Relaxed surfaces of Be3ZnTe4 (P-43m)

Miller indices refer to the conventional cell with roughly a = 5.8 Å. A slab's termination, or an adsorbate's site, needn't be the most stable one. Unless it was free, the lattice is the bulk crystal's, which may come from another functional.

A (110) slab (9 Be, 12 Te and 3 Zn atoms), relaxed in r2SCAN+rVV10 with the first 8 atoms held:
24
Lattice="5.7533 0 0 0 8.1364 0 0 0 24.5096" pbc="T T F"
Te 1.494 4.068 11.198
Be 2.877 2.034 11.277
Be 2.877 6.102 11.277
Te 1.494 0 11.356
Be 0 0 13.311
Te 4.259 1.955 13.311
Zn 0 4.068 13.311
Te 4.259 6.181 13.311
Te 1.554 0 6.943
Te 1.324 4.068 7.131
Be 2.503 2.061 7.701
Be 2.503 6.075 7.701
Zn 0.094 0 9.124
Be 0.008 4.068 9.207
Te 4.294 2.103 9.271
Te 4.294 6.034 9.271
Te 1.525 0 15.258
Be 2.902 2.035 15.389
Te 1.508 4.068 15.43
Be 2.902 6.102 15.389
Zn 5.364 0 16.93
Be 5.354 4.068 16.858
Te 4.139 2.143 17.503
Te 4.139 5.993 17.503

A (100) slab (9 Be, 12 Te and 3 Zn atoms), relaxed in r2SCAN+rVV10:
24
Lattice="5.7533 0 0 0 5.7533 0 0 0 31.5199" pbc="T T F"
Be 2.877 0 8.437
Te 4.344 1.668 8.429
Te 1.41 4.085 8.429
Zn 0 0 9.932
Be 2.877 2.877 10.041
Te 1.483 1.474 11.504
Te 4.27 4.279 11.504
Be 2.877 0 12.89
Be 0 2.877 12.881
Te 4.258 1.499 14.268
Te 1.495 4.255 14.268
Zn 0 0 15.76
Be 2.877 2.877 15.76
Te 1.499 1.495 17.252
Te 4.255 4.258 17.252
Be 2.877 0 18.639
Be 0 2.877 18.63
Te 4.279 1.483 20.016
Te 1.474 4.27 20.016
Be 2.877 2.877 21.479
Zn 0 0 21.588
Te 1.668 1.41 23.091
Be 0 2.877 23.083
Te 4.085 4.344 23.091

A (210) slab (12 Be, 16 Te and 4 Zn atoms), relaxed in r2SCAN+rVV10 with the first 14 atoms held:
32
Lattice="5.7533 0 0 0 12.8648 0 0 0 25.8383" pbc="T T F"
Be 2.877 0 10.989
Be 0 6.432 10.989
Te 4.259 8.287 11.608
Te 1.494 1.905 11.708
Be 2.877 3.859 12.276
Zn 0 10.292 12.276
Te 1.494 5.814 12.844
Te 4.259 12.297 12.944
Be 0 1.286 13.562
Be 2.877 7.719 13.562
Te 4.259 3.141 14.181
Te 1.494 9.624 14.281
Zn 0 5.146 14.849
Be 2.877 11.578 14.849
Te 1.401 3.521 7.562
Be 2.855 1.972 8.295
Te 4.3 0.407 8.967
Be 2.432 5.169 8.966
Te 1.257 7.2 9.003
Zn 5.724 2.507 9.645
Be 2.468 8.884 10.178
Te 1.474 11.007 10.207
Te 4.26 4.571 10.389
Te 1.492 0.671 15.416
Te 4.18 7.117 15.545
Be 5.347 9.143 15.617
Be 2.834 2.606 16.135
Te 4.087 10.741 16.838
Te 1.597 4.583 16.906
Zn 5.306 0.066 16.965
Be 5.695 3.236 17.559
Te 4.027 1.908 18.25

A (331) slab (24 Be, 32 Te and 8 Zn atoms), relaxed in r2SCAN+rVV10 with the first 27 atoms held:
64
Lattice="8.1364 0 0 4.0682 17.7328 0 0 0 23.8934" pbc="T T F"
Te 2.113 2.279 9.821
Te 6.023 2.279 9.821
Te 4.068 11.236 9.924
Be 4.068 3.733 10.164
Zn 8.136 3.733 10.164
Be 6.102 12.6 10.164
Be 10.17 12.6 10.164
Te 2.113 7.879 11.141
Te 6.023 7.879 11.141
Te 8.136 16.872 11.09
Te 4.068 16.836 11.244
Be 2.034 0.467 11.484
Be 6.102 0.467 11.484
Be 4.068 9.333 11.484
Zn 8.136 9.333 11.484
Te 4.068 4.739 12.41
Te 6.023 13.479 12.461
Te 10.25 13.479 12.461
Te 8.136 4.703 12.564
Be 2.034 6.067 12.804
Be 6.102 6.067 12.804
Be 4.068 14.933 12.804
Zn 8.136 14.933 12.804
Te 4.068 10.339 13.729
Te 1.955 1.346 13.781
Te 6.181 1.346 13.781
Te 8.136 10.303 13.883
Te 8.136 0.054 7.022
Te 6.224 8.654 7.093
Te 10.049 8.654 7.093
Te 8.136 17.531 7.148
Be 2.058 0.802 7.925
Be 6.078 0.802 7.925
Zn 4.068 9.68 7.873
Be 8.136 9.677 7.993
Te 8.136 5.57 8.402
Te 4.068 5.476 8.489
Te 6.186 14.287 8.473
Te 10.087 14.287 8.473
Be 2.04 6.817 8.75
Be 6.096 6.817 8.75
Zn 4.068 15.734 8.705
Be 8.136 15.661 8.779
Te 8.136 11.279 9.809
Be 8.136 2.804 14.163
Zn 4.068 2.859 14.211
Be 6.095 11.69 14.155
Be 10.178 11.69 14.155
Be 8.136 8.209 14.924
Be 6.108 17.074 14.94
Be 10.164 17.074 14.94
Zn 4.068 8.22 15.024
Te 1.934 6.891 15.246
Te 6.203 6.891 15.246
Te 4.068 15.906 15.181
Te 8.136 15.955 15.482
Be 8.136 13.667 16.198
Be 2.001 4.737 16.28
Be 6.136 4.737 16.28
Zn 4.068 13.603 16.284
Te 8.136 3.487 16.559
Te 6.227 12.344 16.551
Te 10.046 12.344 16.551
Te 4.068 3.678 16.764
